Relaxed point defects in PbNi2V2O8 (I41cd)

Each is one defect in a periodic cell, named by the atoms that it adds and removes. Nearby atoms may have rearranged, and its site needn't be the most stable one. Unless it was free, the lattice is the bulk crystal's, which may come from another functional.

One O vacancy (Ni16O63Pb8V16), relaxed in r2SCAN+U:
103
Lattice="-6.1412 -6.1412 -4.1858 6.1412 -6.1412 4.1858 -24.565 0 0" pbc="T T T"
O -22.407 -6.197 -3.32
O -10.091 -6.194 -3.323
O -26.725 -6.125 -3.323
O -14.405 -6.138 -3.327
V -15.472 -7.152 -2.479
V -27.802 -7.119 -2.471
V -21.337 -5.192 -2.466
V -9.038 -5.17 -2.477
Pb -24.564 -6.162 -2.131
Pb -12.249 -6.186 -2.142
O -7.919 -6.194 -1.654
O -16.567 -6.109 -1.651
O -4.34 -6.054 -1.658
O -20.247 -6.237 -1.638
O -22.56 -8.267 -1.522
Ni -20.47 -8.282 -1.475
O -10.267 -8.264 -1.513
Ni -8.171 -8.262 -1.471
O -26.529 -4.073 -1.513
Ni -16.346 -4.059 -1.475
O -14.255 -4.066 -1.521
Ni -4.081 -4.04 -1.456
O -14.529 -8.116 -1.396
O -2.28 -8.086 -1.407
O -22.292 -4.226 -1.394
O -10.003 -4.228 -1.397
O -24.587 -10.152 -1.246
O -12.291 -10.169 -1.227
O -18.441 -8.317 -1.233
O -6.151 -8.287 -1.218
O -18.38 -4.021 -1.227
O -24.519 -2.174 -1.235
O -12.226 -2.178 -1.222
V -17.438 -9.389 -0.376
V -5.151 -9.371 -0.379
V -23.584 -9.084 -0.389
V -11.284 -9.094 -0.378
V -13.242 -3.247 -0.378
V -0.957 -3.246 -0.376
V -19.391 -2.95 -0.378
V -7.156 -2.918 -0.284
Pb -18.402 -6.171 -0.042
Pb -6.125 -6.085 -0.029
O -6.192 -10.469 0.442
O -0.063 -7.984 0.421
O -18.49 -10.472 0.451
O -12.333 -8.008 0.451
O -12.203 -4.336 0.459
O 0.081 -4.335 0.457
O -18.349 -1.859 0.451
O -6.009 -1.853 0.462
O -14.366 -10.322 0.584
O -2.074 -10.307 0.56
Ni -20.541 -10.242 0.629
Ni -8.233 -10.249 0.618
O -20.516 -8.16 0.572
Ni -14.38 -8.228 0.619
O -8.222 -8.155 0.572
Ni -2.103 -8.217 0.602
O -16.311 -4.18 0.571
O -4.059 -4.185 0.56
Ni -22.447 -4.105 0.621
Ni -10.159 -4.121 0.626
Ni -16.299 -2.086 0.618
Ni -3.999 -2.088 0.619
O -22.467 -2.001 0.574
O -10.155 -2.024 0.567
O -22.655 -10.03 0.726
O -10.321 -10.046 0.697
O -16.47 -8.436 0.695
O -4.177 -8.431 0.698
O -8.084 -3.956 0.733
O -20.361 -3.898 0.693
O -14.208 -2.293 0.695
O -1.922 -2.29 0.699
O -14.415 -6.197 0.867
O -2.138 -6.189 0.862
O -22.411 -6.139 0.864
O -10.119 -6.146 0.868
V -9.047 -7.153 1.718
V -21.34 -7.147 1.71
V -15.488 -5.19 1.714
V -3.207 -5.184 1.71
Pb -12.266 -6.174 2.058
Pb 0.009 -6.182 2.075
O -16.581 -6.235 2.536
O -4.276 -6.238 2.548
O -20.252 -6.098 2.535
O -1.927 -8.324 2.627
O -7.954 -6.117 2.553
Ni -16.351 -8.281 2.71
O -14.26 -8.265 2.666
Ni -4.051 -8.29 2.706
O -10.286 -4.08 2.676
Ni -8.191 -4.074 2.733
O 1.998 -4.06 2.663
Ni -20.478 -4.047 2.703
O -10.005 -8.115 2.79
O 2.272 -8.116 2.785
O -14.55 -4.224 2.799
O -2.253 -4.22 2.782
Pb -18.42 -6.176 4.127
Pb -6.118 -6.18 4.158
